Relaxed crystal structures

Y2MnRu3 (P63/mmc), relaxed in r2SCAN:
{"group": "P6_3/mmc", "cell": {"a": 5.377, "c": 8.555}, "sites": [["Y", "4f", "1/3", "2/3", 0.0674], ["Mn", "2a", 0, 0, 0], ["Ru", "6h", 0.8287, 0.6574, 0.25]]}

Y2NiOs3 (P63/mmc), relaxed in r2SCAN:
{"group": "P6_3/mmc", "cell": {"a": 5.222, "c": 8.789}, "sites": [["Y", "4f", "1/3", "2/3", 0.0688], ["Ni", "2a", 0, 0, 0], ["Os", "6h", 0.8312, 0.6624, 0.25]]}

Y2MnIr3 (P63/mmc), relaxed in r2SCAN:
{"group": "P6_3/mmc", "cell": {"a": 5.474, "c": 8.228}, "sites": [["Y", "4f", "1/3", "2/3", 0.0638], ["Mn", "2a", 0, 0, 0], ["Ir", "6h", 0.8312, 0.6624, 0.25]]}
